Relaxed structures: P63/mmc Hf(10-10) on Fm-3m LaSb(100)

4 cells of Hf(10-10) on 3 of LaSb(100), with [1-210] along [001]; the film is strained by +2.7% and −2.4% in the plane and −0.4% along its normal. The learned potential PET-MAD placed the film on the substrate, for up to three pairs of terminations. DFT then relaxed up to 6 Å on each side of the interface, with the rest of the substrate held and the rest of the film rigid, and the same atoms of each slab alone.

The strained slab of P63/mmc Hf(10-10) alone (Hf40), relaxed in r2SCAN+rVV10:
40
Lattice="4.6235 4.6235 0 -9.2471 4.6235 0 0 0 25.6" pbc="T T F"
Hf -1.14 3.445 6.943
Hf -6.919 4.601 6.944
Hf 1.172 5.757 6.943
Hf -4.607 6.913 6.943
Hf -0.562 0.555 7.79
Hf 1.75 2.867 7.79
Hf -4.029 4.023 7.79
Hf -1.717 6.335 7.79
Hf -2.295 2.289 9.602
Hf 0.017 4.601 9.602
Hf -5.762 5.756 9.603
Hf -3.451 8.068 9.603
Hf 0.595 1.711 10.491
Hf -5.185 2.866 10.491
Hf 2.906 4.022 10.491
Hf -2.873 5.178 10.491
Hf -1.138 3.445 12.37
Hf -6.917 4.601 12.37
Hf 1.174 5.757 12.37
Hf -4.605 6.913 12.37
Hf -0.562 0.553 13.239
Hf 1.75 2.865 13.239
Hf -4.029 4.021 13.239
Hf -1.718 6.333 13.239
Hf -2.298 2.288 15.098
Hf 0.014 4.6 15.098
Hf -5.765 5.756 15.098
Hf -3.453 8.068 15.098
Hf 0.593 1.71 15.991
Hf -5.186 2.866 15.991
Hf 2.905 4.022 15.991
Hf -2.875 5.178 15.991
Hf -1.143 3.439 17.796
Hf -6.923 4.595 17.796
Hf 1.168 5.75 17.796
Hf -4.611 6.906 17.796
Hf -0.568 0.551 18.667
Hf 1.744 2.863 18.667
Hf -4.036 4.019 18.667
Hf -1.724 6.331 18.667
